Relaxed point defects in CuOSAl (P4/nmm)

Each is one defect in a periodic cell, named by the atoms that it adds and removes. Nearby atoms may have rearranged, and its site needn't be the most stable one. Unless it was free, the lattice is the bulk crystal's, which may come from another functional.

One Cu vacancy (Al16Cu15O16S16), relaxed in r2SCAN:
63
Lattice="-7.2711 -7.2711 0 0 7.2711 8.5723 -14.5421 14.5421 17.1445" pbc="T T T"
Al -6.364 -2.732 3.586
Al -2.742 0.909 3.614
O -8.18 -2.727 4.286
O -6.359 -0.919 4.286
O -4.544 0.909 4.271
O -2.73 2.737 4.286
Al -8.175 -0.91 4.986
Al -4.544 2.748 4.995
S -11.815 -0.905 7.136
S -4.544 2.586 7.141
S -8.164 -0.887 7.16
S -8.164 2.704 7.16
Cu -4.544 4.486 8.427
Cu -11.815 0.909 8.572
Cu -9.99 2.735 8.572
Cu -6.302 2.666 8.572
Cu -8.18 4.544 8.572
Cu -6.37 6.354 8.572
Cu -2.719 6.354 8.572
Cu -8.122 0.909 8.718
S -6.34 4.528 9.984
S -10.02 4.56 9.984
S -6.358 8.18 10.009
S -2.73 8.18 10.009
Al -9.977 8.18 12.149
Al -13.635 4.549 12.159
Al -9.996 4.549 12.159
Al -6.347 8.18 12.186
O -15.451 4.544 12.858
O -11.815 4.562 12.852
O -13.644 6.366 12.858
O -9.987 6.366 12.858
O -11.815 8.18 12.873
O -8.162 8.18 12.865
O -9.987 9.994 12.858
O -6.359 10.008 12.859
Al -11.815 6.377 13.531
Al -11.815 9.983 13.531
Al -15.456 6.361 13.558
Al -8.175 9.999 13.558
S -15.467 6.385 15.732
S -19.087 6.503 15.713
S -15.467 9.975 15.732
S -11.815 9.994 15.708
Cu -11.815 11.873 16.999
Cu -17.329 9.937 17.145
Cu -13.641 10.006 17.145
Cu -15.451 11.815 17.145
Cu -13.573 13.694 17.145
Cu -10.058 13.694 17.145
Cu -15.509 8.18 17.29
S -17.291 11.799 18.557
S -13.611 11.832 18.557
S -13.492 15.451 18.576
S -10.139 15.451 18.576
Al -17.267 11.811 20.731
Al -13.654 15.451 20.722
O -19.087 11.798 21.424
O -17.272 13.623 21.431
O -15.469 15.451 21.437
O -13.644 17.265 21.431
Al -19.087 13.612 22.14
Al -15.456 17.27 22.131
